Relaxed surfaces of LaIr4Si4Sr2As4Ru4Cs (P4mm)

Miller indices refer to the conventional cell with roughly a = 4.2 Å, c = 22.6 Å. A slab's termination, or an adsorbate's site, needn't be the most stable one. Unless it was free, the lattice is the bulk crystal's, which may come from another functional.

A (001) slab (8 As, 2 Cs, 8 Ir, 2 La, 8 Ru, 8 Si and 4 Sr atoms), relaxed in r2SCAN with the first 26 atoms held:
40
Lattice="5.8995 0 0 0 5.8995 0 0 0 39.1467" pbc="T T F"
As 0 0 13.016
As 2.95 2.95 13.016
Sr 2.95 0 14.425
Sr 0 2.95 14.425
Si 0 0 15.975
Si 2.95 2.95 15.975
Ir 1.475 1.475 17.11
Ir 4.425 1.475 17.11
Ir 1.475 4.425 17.11
Ir 4.425 4.425 17.11
Si 2.95 0 18.397
Si 0 2.95 18.397
La 0 0 19.728
La 2.95 2.95 19.728
Ir 2.95 0 20.912
Ir 0 2.95 20.912
Si 1.475 1.475 22.183
Si 4.425 1.475 22.183
Si 1.475 4.425 22.183
Si 4.425 4.425 22.183
Ir 0 0 23.399
Ir 2.95 2.95 23.399
Sr 2.95 0 24.766
Sr 0 2.95 24.766
As 0 0 26.072
As 2.95 2.95 26.072
Cs 0 0 8.524
As 2.95 0 10.555
As 0 2.95 10.555
Ru 1.481 1.481 11.789
Ru 4.419 1.481 11.789
Ru 1.481 4.419 11.789
Ru 4.419 4.419 11.789
Ru 1.469 1.469 27.353
Ru 4.43 1.469 27.353
Ru 1.469 4.43 27.353
Ru 4.43 4.43 27.353
As 2.95 0 28.567
As 0 2.95 28.567
Cs 2.95 2.95 30.602

A (101) slab (12 As, 3 Cs, 12 Ir, 3 La, 12 Ru, 12 Si and 6 Sr atoms), relaxed in r2SCAN with the first 24 atoms held:
60
Lattice="4.1716 0 0 0 23.1457 0 0 0 28.9076" pbc="T T F"
Ru 0 6.448 12.292
Si 0 18.026 12.293
As 2.086 7.641 12.511
Ir 2.086 19.142 12.498
La 0 21.718 12.97
Si 2.086 0.986 13.412
As 2.086 12.321 13.368
Ir 0 2.183 13.631
Ru 0 13.531 13.59
As 0 4.812 14.113
Sr 2.086 16.125 14.066
Ru 2.086 6.072 14.344
Ir 0 18.766 14.549
Si 2.086 20.032 14.781
Cs 0 9.616 14.993
Ir 2.086 22.506 15.235
Si 0 0.61 15.464
Ru 2.086 13.155 15.642
Sr 2.086 3.151 15.929
As 0 14.363 15.863
Ru 0 5.697 16.396
Si 0 17.274 16.397
As 2.086 6.889 16.614
Ir 2.086 18.39 16.601
Si 0 19.389 8.011
Ir 2.086 20.035 8.597
La 0 22.42 8.794
As 2.086 13.342 9.237
Si 2.086 1.884 9.351
Ir 0 2.999 9.493
Ru 0 14.344 9.626
Sr 2.086 16.996 9.685
As 0 5.485 10.05
Ru 2.086 6.656 10.346
Ir 0 19.62 10.507
Cs 0 10.41 10.628
Si 2.086 20.841 10.788
Ir 2.086 0.168 11.058
Si 0 1.453 11.284
Ru 2.086 13.974 11.559
Sr 2.086 3.915 11.828
As 0 15.204 11.825
La 0 20.917 17.102
As 2.086 11.543 17.435
Si 2.086 0.13 17.588
Ru 0 12.805 17.684
Ir 0 1.354 17.783
As 0 3.968 18.134
Ru 2.086 5.258 18.423
Sr 2.086 15.507 18.452
Ir 0 18.235 18.512
Si 2.086 19.267 18.927
Cs 0 8.819 19.36
Ir 2.086 21.687 19.417
Si 0 22.842 19.524
Ru 2.086 12.472 19.607
As 0 13.555 19.962
Sr 2.086 2.299 20.182
Ru 0 4.85 20.353
As 2.086 5.873 20.736

A (113) slab (16 As, 4 Cs, 16 Ir, 4 La, 16 Ru, 16 Si and 8 Sr atoms), relaxed in r2SCAN with the first 33 atoms held:
80
Lattice="5.8995 0 0 2.9498 24.426 0 0 0 27.4088" pbc="T T F"
As 2.95 11.829 11.739
Ir 4.425 16.179 11.848
Ir 7.374 16.179 11.848
As 2.95 4.035 11.874
Ir 2.95 20.258 11.851
Sr 5.9 13.142 12.25
Cs 5.9 6.262 12.74
Ru 1.475 10.15 12.669
Ru 4.425 10.15 12.669
Ru 1.475 2.37 12.81
Ru 4.425 2.37 12.81
Si 2.95 14.587 12.811
Ir 5.9 22.576 12.752
Sr 2.95 23.85 13.247
As 2.95 8.469 13.598
As 2.95 0.641 13.72
Si 5.9 16.845 13.689
Si 4.425 20.908 13.686
Si 7.374 20.908 13.686
La 2.95 18.086 14.171
As 5.9 10.761 14.489
As 5.9 2.966 14.624
Ir 4.425 15.111 14.597
Ir 7.374 15.111 14.597
Ir 5.9 19.189 14.6
Sr 2.95 12.074 14.999
Ru 1.475 9.082 15.418
Ru 4.425 9.082 15.418
Cs 2.95 5.194 15.49
Ir 2.95 21.507 15.501
Ru 1.475 1.301 15.559
Ru 4.425 1.301 15.559
Si 5.9 13.519 15.561
Si 5.9 18.949 8.261
La 2.95 20.243 8.657
As 5.9 12.946 9.042
Ir 5.9 21.183 9.095
As 5.9 4.655 9.187
Ir 4.425 17.407 9.243
Ir 7.374 17.407 9.243
Sr 2.95 14.339 9.273
Cs 2.95 7.261 9.506
Sr 2.95 0.338 9.916
Ru 1.494 11.344 9.989
Ru 4.406 11.344 9.989
Si 5.9 15.712 10.027
Ru 1.591 3.218 10.107
Ru 4.309 3.218 10.107
Ir 2.95 23.441 10.301
As 5.9 9.632 10.794
Si 4.537 21.905 10.91
Si 7.262 21.905 10.91
As 5.9 1.568 10.96
Si 2.95 17.954 10.992
La 5.9 19.099 11.408
Sr 5.9 22.823 15.97
As 5.9 7.298 16.189
As 2.95 23.931 16.374
Si 2.95 15.756 16.503
Si 4.396 19.764 16.457
Si 7.403 19.764 16.457
La 5.9 16.801 17.006
Ir 4.383 13.944 17.208
Ir 7.416 13.944 17.208
As 2.95 9.711 17.257
As 2.95 1.883 17.403
Ir 2.95 18.056 17.554
Ru 1.322 8.058 18.035
Ru 4.578 8.058 18.035
Sr 5.9 11.07 18.028
Ru 1.405 0.185 18.17
Ru 4.494 0.185 18.17
Si 2.95 12.469 18.223
Ir 5.9 20.615 18.173
Cs 5.9 4.083 18.754
As 2.95 6.659 18.985
Si 4.681 18.773 18.956
Si 7.118 18.773 18.956
Sr 2.95 21.699 18.958
As 5.9 23.014 19.107

A (102) slab (12 As, 3 Cs, 12 Ir, 3 La, 12 Ru, 12 Si and 6 Sr atoms), relaxed in r2SCAN with the first 24 atoms held:
60
Lattice="4.1716 0 0 0 24.2473 0 0 0 28.3083" pbc="T T F"
Ru 2.086 4.361 12.105
Si 0 16.489 12.107
As 2.086 10.684 12.201
Si 0 23.036 12.285
Ir 2.086 17.554 12.497
Ru 0 11.84 12.625
Sr 2.086 1.213 13.173
Cs 0 7.744 13.345
La 0 20.013 13.398
Sr 2.086 14.316 13.532
Ru 0 3.644 14.064
Si 2.086 22.318 14.243
As 2.086 4.782 14.481
Ir 0 16.837 14.456
Ru 2.086 11.122 14.583
Ir 0 23.46 14.661
Si 2.086 18.045 14.899
As 0 12.275 15.006
As 0 1.723 15.581
Ir 2.086 20.407 15.764
Ru 2.086 2.926 16.022
Si 0 15.054 16.024
As 2.086 9.249 16.118
Si 0 21.6 16.201
Si 0 18.518 8.127
As 2.086 12.37 8.294
Ru 0 13.295 8.848
Ir 2.086 19.09 8.805
Sr 2.086 2.736 9.234
Cs 0 9.32 9.351
Sr 2.086 15.903 9.356
La 0 21.392 9.388
Ru 0 4.984 10.239
Si 2.086 23.875 10.349
As 2.086 6.092 10.398
Ir 0 0.679 10.648
Ir 0 18.357 10.613
Ru 2.086 12.614 10.692
Si 2.086 19.517 11.102
As 0 13.778 11.161
As 0 3.091 11.704
Ir 2.086 21.913 11.745
Ir 2.086 16.096 16.334
Ru 0 10.453 16.557
Sr 2.086 23.982 17.107
La 0 18.494 17.285
Cs 0 6.268 17.569
Sr 2.086 13.001 17.769
Ru 0 2.111 17.967
Si 2.086 20.748 18.188
Ir 0 15.665 18.252
As 2.086 3.235 18.439
Ru 2.086 9.822 18.407
Ir 0 21.923 18.615
As 0 10.834 18.927
Si 2.086 16.539 18.852
As 0 0.122 19.419
Ir 2.086 18.85 19.68
Ru 2.086 1.288 19.777
Si 0 19.977 19.941

A (201) slab (20 As, 5 Cs, 20 Ir, 5 La, 20 Ru, 20 Si and 10 Sr atoms), relaxed in r2SCAN with the first 41 atoms held:
100
Lattice="4.1716 0 0 0 45.7241 0 0 0 27.9142" pbc="T T F"
As 2.086 36.097 11.85
Ru 2.086 14.46 11.962
Ru 0 37.322 11.962
As 0 15.683 12.074
Sr 2.086 39.948 12.203
Si 0 18.63 12.344
Ir 2.086 19.76 12.448
Ir 0 42.622 12.448
Si 2.086 43.904 12.565
La 0 22.368 12.687
Ir 2.086 0.685 12.795
Si 0 1.95 12.911
Si 2.086 24.812 12.911
Ir 0 26.023 13.022
Sr 2.086 4.522 13.146
As 0 28.685 13.265
Ru 0 7.099 13.382
Ru 2.086 29.961 13.382
As 2.086 8.307 13.493
Cs 0 33.549 13.711
As 2.086 13.044 13.927
Ru 0 14.27 14.039
Ru 2.086 37.132 14.039
As 0 38.355 14.151
Sr 2.086 16.896 14.28
Si 0 41.302 14.421
Ir 0 19.57 14.525
Ir 2.086 42.432 14.525
Si 2.086 20.852 14.642
La 0 45.039 14.764
Ir 2.086 23.356 14.872
Si 2.086 1.76 14.988
Si 0 24.622 14.988
Ir 0 2.971 15.099
Sr 2.086 27.194 15.223
As 0 5.633 15.343
Ru 2.086 6.909 15.459
Ru 0 29.771 15.459
As 2.086 30.979 15.57
Cs 0 10.497 15.788
As 2.086 35.716 16.004
Si 0 19.588 7.956
Ir 2.086 20.265 8.486
La 0 22.68 8.471
Si 2.086 25.319 8.776
Ir 0 26.441 8.813
As 0 28.955 9.143
Ru 2.086 30.146 9.322
Cs 0 33.918 9.454
As 2.086 13.589 9.711
Sr 2.086 17.342 9.871
Ru 0 14.632 9.983
Ru 2.086 37.61 10.035
As 0 38.762 9.983
Si 0 41.886 10.092
Ir 0 20.049 10.42
Ir 2.086 42.728 10.545
Si 2.086 21.289 10.59
Ir 2.086 23.776 10.638
La 0 45.228 10.563
Si 0 25.076 10.749
Si 2.086 2.169 10.876
Ir 0 3.286 10.96
Sr 2.086 27.565 11.068
As 0 5.885 11.252
Ru 0 30.113 11.293
Ru 2.086 7.095 11.44
Cs 0 10.84 11.389
As 2.086 31.338 11.371
Ru 2.086 14.182 16.117
Ru 0 36.995 16.125
As 0 15.446 16.16
Ir 0 42.504 16.419
Si 0 18.207 16.455
Ir 2.086 19.315 16.513
Sr 2.086 39.742 16.637
Si 2.086 43.555 16.761
La 0 21.908 16.866
Ir 2.086 0.317 16.959
Si 0 1.459 16.967
Si 2.086 24.309 17.15
Ir 0 25.549 17.24
As 0 28.195 17.343
Sr 2.086 4.128 17.443
Ru 0 6.703 17.459
Ru 2.086 29.508 17.517
As 2.086 7.776 17.684
Ru 0 14.121 18.107
Cs 0 33.135 18.143
Ru 2.086 36.836 18.074
As 2.086 13.024 18.209
As 0 37.959 18.325
Ir 0 19.332 18.475
Sr 2.086 16.711 18.659
Si 2.086 20.38 18.806
Ir 2.086 22.859 19.091
Si 0 24.03 19.106
Sr 2.086 26.704 19.527
Ru 0 29.265 19.477
As 2.086 30.319 19.768

A (201) slab (20 As, 5 Cs, 20 Ir, 5 La, 20 Ru, 20 Si and 10 Sr atoms), relaxed in r2SCAN with the first 36 atoms held:
100
Lattice="4.1716 0 0 0 45.7241 0 0 0 26.5474" pbc="T T F"
Ir 2.086 23.737 11.428
Si 2.086 2.14 11.544
Si 0 25.002 11.544
Ir 0 3.351 11.655
Sr 2.086 27.574 11.779
As 0 6.013 11.899
Ru 2.086 7.29 12.015
Ru 0 30.152 12.015
As 2.086 31.359 12.126
Cs 0 10.877 12.344
As 2.086 36.097 12.56
Ru 2.086 14.46 12.672
Ru 0 37.322 12.672
As 0 15.683 12.784
Sr 2.086 39.948 12.913
Si 0 18.63 13.054
Ir 2.086 19.76 13.158
Ir 0 42.622 13.158
Si 2.086 43.904 13.275
La 0 22.368 13.397
Ir 2.086 0.685 13.505
Si 0 1.95 13.621
Si 2.086 24.812 13.621
Ir 0 26.023 13.732
Sr 2.086 4.522 13.856
As 0 28.685 13.976
Ru 0 7.099 14.093
Ru 2.086 29.961 14.093
As 2.086 8.307 14.203
Cs 0 33.549 14.421
As 2.086 13.044 14.637
Ru 0 14.27 14.75
Ru 2.086 37.132 14.75
As 0 38.355 14.862
Sr 2.086 16.896 14.99
Si 0 41.302 15.132
Cs 0 11.369 8.232
As 2.086 36.885 8.318
As 0 15.999 8.541
Ru 2.086 14.862 8.649
Ru 0 37.94 8.64
Sr 2.086 40.582 8.58
Si 0 19.456 8.709
Si 2.086 44.282 9.111
Ir 2.086 20.23 9.202
La 0 22.616 9.192
Ir 0 43.177 9.239
Ir 2.086 1.071 9.323
Si 0 2.214 9.526
Si 2.086 25.257 9.52
Sr 2.086 4.921 9.559
Ir 0 26.372 9.601
As 2.086 8.583 9.944
As 0 28.952 9.885
Ru 0 7.481 10.037
Cs 0 34.008 10.008
Ru 2.086 30.159 10.064
As 2.086 13.404 10.509
Ru 0 14.69 10.583
Sr 2.086 17.372 10.632
Ru 2.086 37.616 10.608
As 0 38.867 10.802
Si 0 41.668 10.997
Ir 0 20.056 11.134
Ir 2.086 42.764 11.149
Si 2.086 21.266 11.297
La 0 45.414 11.289
Ir 0 19.662 15.19
Ir 2.086 42.388 15.169
Si 2.086 20.881 15.277
La 0 44.967 15.512
Ir 2.086 23.333 15.647
Si 2.086 1.612 15.806
Si 0 24.61 15.788
Ir 0 2.859 15.878
Sr 2.086 27.146 15.943
As 0 5.509 15.962
Ru 2.086 6.826 16.14
Ru 0 29.649 16.192
As 2.086 30.855 16.362
Ru 2.086 14.209 16.695
Cs 0 10.441 16.754
As 2.086 35.923 16.829
Ru 0 37.019 16.77
As 0 15.338 16.947
Ir 2.086 19.387 17.084
Ir 0 42.406 17.149
Sr 2.086 39.704 17.227
Si 0 18.492 17.392
Si 2.086 43.451 17.473
La 0 21.745 17.582
Ir 2.086 0.191 17.771
Si 0 1.354 17.767
Si 2.086 24.445 17.812
Ir 0 25.554 17.939
Ru 0 6.576 18.093
As 0 28.092 18.077
Ru 2.086 29.303 18.147
Sr 2.086 4.024 18.17
As 2.086 7.634 18.388

A (100) slab (12 As, 3 Cs, 12 Ir, 3 La, 12 Ru, 12 Si and 6 Sr atoms), relaxed in r2SCAN with the first 20 atoms held:
60
Lattice="4.1716 0 0 0 22.7667 0 0 0 26.809" pbc="T T F"
La 0 0.077 12.362
Si 2.086 2.532 12.362
Ir 0 3.748 12.362
As 0 6.421 12.362
Ru 2.086 7.702 12.362
Cs 0 11.305 12.362
Ru 2.086 14.903 12.362
As 0 16.131 12.362
Si 0 19.09 12.362
Ir 2.086 20.225 12.362
Ir 2.086 1.261 14.447
Si 0 2.532 14.447
Sr 2.086 5.114 14.447
Ru 0 7.702 14.447
As 2.086 8.915 14.447
As 2.086 13.672 14.447
Ru 0 14.903 14.447
Sr 2.086 17.54 14.447
Ir 0 20.225 14.447
Si 2.086 21.512 14.447
Si 0 19.506 7.957
Ir 0 3.75 8.135
Cs 0 11.29 8.094
As 0 16.055 8.121
Si 2.086 2.629 8.188
As 0 6.286 8.231
La 0 22.701 8.157
Ru 2.086 7.491 8.297
Ru 2.086 14.939 8.316
Ir 2.086 20.303 8.398
Sr 2.086 17.612 10.082
Ir 2.086 1.272 10.187
Si 0 2.576 10.19
As 2.086 8.873 10.223
Sr 2.086 5.09 10.275
Ru 0 7.648 10.261
As 2.086 13.647 10.298
Ru 0 14.928 10.266
Ir 0 20.34 10.326
Si 2.086 21.57 10.373
As 0 6.299 16.464
Ru 2.086 7.621 16.519
Ru 2.086 15.018 16.532
As 0 16.272 16.451
Si 0 19.04 16.491
Ir 2.086 20.151 16.45
Si 2.086 2.413 16.63
Ir 0 3.656 16.606
La 0 22.762 16.565
Cs 0 11.345 16.918
Ir 0 20.346 18.401
Ru 0 7.545 18.497
Ru 0 15.16 18.528
Si 0 2.312 18.602
Si 2.086 21.419 18.639
Ir 2.086 1.145 18.697
As 2.086 8.616 18.692
Sr 2.086 5.006 18.78
As 2.086 14.092 18.751
Sr 2.086 17.768 18.84

A (113) slab (16 As, 4 Cs, 16 Ir, 4 La, 16 Ru, 16 Si and 8 Sr atoms), relaxed in r2SCAN with the first 33 atoms held:
80
Lattice="5.8995 0 0 2.9498 24.426 0 0 0 27.4118" pbc="T T F"
As 5.9 15.035 11.742
As 5.9 7.241 11.877
Ir 4.425 19.385 11.851
Ir 7.374 19.385 11.851
Ir 5.9 23.464 11.854
Sr 2.95 16.348 12.253
Cs 2.95 9.468 12.743
Ru 4.425 13.356 12.672
Ru 7.374 13.356 12.672
Ir 5.9 1.356 12.755
Ru 1.475 5.576 12.813
Ru 4.425 5.576 12.813
Si 5.9 17.793 12.814
Sr 2.95 2.629 13.25
As 5.9 11.675 13.601
As 5.9 3.847 13.723
Si 2.95 20.051 13.692
Si 4.425 24.114 13.689
Si 7.374 24.114 13.689
La 5.9 21.292 14.174
As 2.95 13.967 14.492
As 2.95 6.172 14.627
Ir 4.425 18.317 14.6
Ir 7.374 18.317 14.6
Ir 2.95 22.395 14.603
Sr 5.9 15.28 15.002
Ru 4.425 12.288 15.421
Ru 7.374 12.288 15.421
Ir 2.95 0.287 15.504
Cs 5.9 8.4 15.493
Ru 1.475 4.507 15.562
Ru 4.425 4.507 15.562
Si 2.95 16.725 15.564
Si 2.988 22.136 8.275
Si 1.511 1.585 8.423
La 5.955 23.297 8.597
Ir 5.845 0.024 9.025
As 2.953 16.164 9.044
As 2.931 7.944 9.209
Ir 7.404 20.597 9.249
Sr 5.904 17.553 9.26
Ir 4.43 20.587 9.252
Cs 5.891 10.517 9.498
Ru 4.443 14.559 9.992
Ru 7.36 14.561 9.992
Si 2.955 18.893 10.038
Ir 2.884 2.357 10.063
Ru 1.358 6.484 10.104
Ru 4.512 6.497 10.114
Sr 5.832 3.671 10.231
Si 4.462 0.748 10.85
As 2.95 12.846 10.795
Si 1.436 0.693 10.93
As 2.936 4.826 10.959
Si 5.91 21.146 10.996
La 2.954 22.354 11.41
Sr 5.895 1.58 15.985
As 2.95 10.494 16.18
As 2.941 2.71 16.382
Si 7.353 23.008 16.408
Si 5.911 18.915 16.47
Si 4.425 23.002 16.523
La 2.984 20.031 17.109
Ir 4.465 17.154 17.22
Ir 7.345 17.161 17.225
As 5.9 12.902 17.263
Ir 5.861 21.244 17.309
As 5.894 5.069 17.411
Ru 1.628 11.246 18.029
Ru 4.273 11.245 18.029
Sr 2.955 14.27 18.017
Ru 1.521 3.362 18.183
Ru 4.337 3.381 18.179
Si 5.907 15.699 18.242
Ir 2.872 23.721 18.175
Cs 2.945 7.292 18.75
Sr 2.864 0.511 18.908
Si 7.324 22.094 18.868
As 5.9 9.849 18.985
As 5.847 1.729 19.072

A (112) slab (16 As, 4 Cs, 16 Ir, 4 La, 16 Ru, 16 Si and 8 Sr atoms), relaxed in r2SCAN with the first 36 atoms held:
80
Lattice="5.8995 0 0 0 23.5186 0 0 0 29.0744" pbc="T T F"
Si 0 17 12.189
Si 1.475 23.38 12.318
Si 4.425 23.38 12.318
As 0 6.41 12.492
Ru 1.475 12.577 12.566
Ru 4.425 12.577 12.566
Si 2.95 19.344 12.796
Cs 2.95 8.724 13.091
La 0 20.633 13.13
Ir 2.95 21.779 13.427
Ru 1.475 4.866 13.615
Ru 4.425 4.866 13.615
As 0 11.015 13.685
Ir 1.475 17.728 13.901
Ir 4.425 17.728 13.901
Ir 0 0.668 14.051
As 2.95 13.396 14.302
Sr 2.95 1.991 14.394
As 0 3.256 14.721
Sr 0 14.759 14.655
Si 2.95 16.26 15.044
Si 1.475 22.64 15.174
Si 4.425 22.64 15.174
As 2.95 5.67 15.347
Ru 1.475 11.837 15.421
Ru 4.425 11.837 15.421
Si 0 18.605 15.652
Cs 0 7.984 15.947
La 2.95 19.893 15.985
Ir 0 21.039 16.282
Ru 1.475 4.126 16.471
Ru 4.425 4.126 16.471
As 2.95 10.275 16.54
Ir 1.475 16.988 16.756
Ir 4.425 16.988 16.756
Ir 2.95 23.447 16.906
Ir 1.473 19.28 8.455
Ir 4.426 19.28 8.455
As 2.95 15.059 8.716
Sr 0 16.437 8.719
Si 2.95 17.735 9.354
As 2.95 6.744 9.75
Cs 0 9.388 9.812
Ru 1.422 13.578 9.838
Ru 4.478 13.578 9.838
Si 0 20.108 10.035
La 2.95 21.401 10.009
As 2.95 11.927 10.743
Ir 0 22.401 10.717
Ru 1.361 5.418 10.825
Ru 4.539 5.418 10.825
Sr 0 2.536 11.029
Ir 1.479 18.468 11.115
Ir 4.421 18.468 11.115
Ir 2.95 1.37 11.412
As 0 14.277 11.58
Sr 2.95 15.507 11.841
As 2.95 3.89 11.873
As 0 12.767 17.141
Sr 0 1.282 17.209
As 2.95 2.436 17.489
Sr 2.95 14.164 17.844
Si 0 15.549 17.875
Si 1.511 21.827 18.053
Si 4.389 21.827 18.053
As 0 4.91 18.239
Ru 1.595 11.265 18.21
Ru 4.305 11.265 18.21
Si 2.95 18.037 18.335
La 0 18.943 18.823
Ru 1.545 3.312 19.197
Ru 4.355 3.312 19.197
Cs 2.95 7.323 19.284
As 0 9.971 19.322
Ir 2.95 20.226 19.337
Ir 0 22.853 19.656
Sr 2.95 0.496 20.319
As 0 1.83 20.307
Si 1.198 21.083 20.63
Si 4.702 21.083 20.63

A (103) slab (12 As, 3 Cs, 12 Ir, 3 La, 12 Ru, 12 Si and 6 Sr atoms), relaxed in r2SCAN with the first 23 atoms held:
60
Lattice="4.1716 0 0 0 25.9796 0 0 0 27.2029" pbc="T T F"
As 0 10.117 11.702
Ir 0 14.709 11.846
Sr 2.086 23.428 11.878
As 2.086 6.958 12.345
Si 2.086 15.837 12.466
Si 2.086 20.16 12.462
Ru 0 8.036 12.938
Cs 0 3.878 13.032
Ir 0 21.226 13.048
Si 0 12.71 13.127
Ru 0 25.696 13.125
As 2.086 0.779 13.709
Ir 2.086 13.705 13.674
Ir 2.086 18.042 13.677
Sr 2.086 10.347 14.208
Si 0 19.155 14.29
As 0 23.568 14.335
Ru 2.086 7.031 14.766
La 0 15.999 14.935
Ru 2.086 24.691 14.953
As 0 8.108 15.357
Ir 0 12.7 15.501
Sr 2.086 21.419 15.534
Sr 2.086 25.554 8.184
Ir 0 16.953 8.536
As 2.086 9.06 8.683
Si 2.086 17.999 8.861
Si 2.086 22.334 8.918
Cs 0 5.966 9.301
Ru 0 9.911 9.348
Ir 0 23.352 9.352
Ru 0 1.628 9.526
Si 0 14.836 9.458
As 2.086 2.695 9.852
Ir 2.086 20.18 9.969
Ir 2.086 15.773 10.087
Sr 2.086 12.382 10.307
Si 0 21.246 10.588
As 0 25.536 10.706
Ru 2.086 9.024 11.094
La 0 18.065 11.241
Ru 2.086 0.73 11.284
As 2.086 4.915 15.947
Si 2.086 13.848 16.048
Si 2.086 18.069 16.122
Ru 0 6.032 16.564
Ir 0 19.054 16.791
Ru 0 23.569 16.757
Cs 0 1.768 16.955
Si 0 10.802 17.036
Ir 2.086 11.703 17.13
As 2.086 24.601 17.393
Ir 2.086 15.822 17.515
Sr 2.086 8.314 17.894
Si 0 16.945 17.901
As 0 21.372 17.884
Ru 2.086 5.17 18.304
La 0 13.763 18.413
Ru 2.086 22.464 18.409
As 0 6.123 18.965

A (111) slab (16 As, 4 Cs, 16 Ir, 4 La, 16 Ru, 16 Si and 8 Sr atoms), relaxed in r2SCAN with the first 31 atoms held:
80
Lattice="5.8995 0 0 2.9498 22.957 0 0 0 28.7331" pbc="T T F"
Sr 2.95 16.637 12.233
Ru 1.475 6.691 12.432
Ru 4.425 6.691 12.432
Si 5.9 18.174 12.432
Si 2.95 20.576 12.743
La 5.9 21.896 12.914
Ir 5.9 0.113 13.067
Ir 2.95 2.58 13.386
Ru 4.425 13.832 13.357
Ru 7.374 13.832 13.357
Sr 5.9 3.935 13.562
As 2.95 5.231 13.73
Ir 4.425 19.11 14.041
Ir 7.374 19.11 14.041
As 5.9 7.704 14.05
Cs 2.95 10.074 14.357
Si 1.475 1.184 14.692
Si 4.425 1.184 14.692
As 5.9 12.422 14.661
As 2.95 14.86 14.977
Sr 5.9 16.258 15.158
Ru 1.475 6.312 15.357
Ru 4.425 6.312 15.357
Si 2.95 17.795 15.357
Si 5.9 20.197 15.669
La 2.95 21.517 15.84
Ir 5.9 22.691 15.992
Ir 5.9 2.201 16.311
Ru 4.425 13.453 16.282
Ru 7.374 13.453 16.282
Sr 2.95 3.556 16.487
Ir 4.489 19.838 8.418
Ir 7.359 19.868 8.424
Sr 5.91 17.111 9.074
Si 4.414 1.812 9.17
As 2.955 15.782 9.214
Si 2.96 18.49 9.524
La 3.005 22.099 9.617
Ru 1.361 7.073 9.769
Ru 4.509 7.053 9.765
Si 5.912 20.937 9.888
Ir 2.925 0.381 10.178
Sr 2.901 4.386 10.359
Ir 5.851 2.93 10.534
Ru 4.48 14.462 10.527
Ru 7.324 14.464 10.526
As 5.891 5.463 10.863
Cs 5.899 10.561 10.852
As 2.948 8.183 11.177
Ir 4.42 19.472 11.179
Ir 7.389 19.472 11.18
As 2.95 12.951 11.643
Si 1.484 1.547 11.696
Si 4.412 1.522 11.786
As 5.9 15.386 12.165
As 5.901 4.815 16.63
As 2.95 7.328 16.985
Ir 4.427 18.76 16.976
Ir 7.372 18.751 16.976
Cs 5.9 9.685 17.244
As 2.951 11.877 17.422
Si 1.448 0.776 17.615
Si 4.483 0.768 17.708
As 5.902 14.51 17.905
Ru 1.479 5.884 18.288
Ru 4.412 5.882 18.291
Si 5.896 17.514 18.324
Sr 2.951 15.996 18.356
Si 2.961 19.918 18.422
La 5.942 21.064 18.762
Ru 4.268 13.055 19.044
Ru 7.534 13.054 19.044
Ir 2.919 22.215 18.986
Ir 2.946 1.85 19.166
As 2.941 4.359 19.484
Sr 5.868 3.215 19.601
As 5.896 6.845 19.79
Si 1.48 0.463 20.213
As 5.901 11.903 20.282
Cs 2.949 9.409 20.471
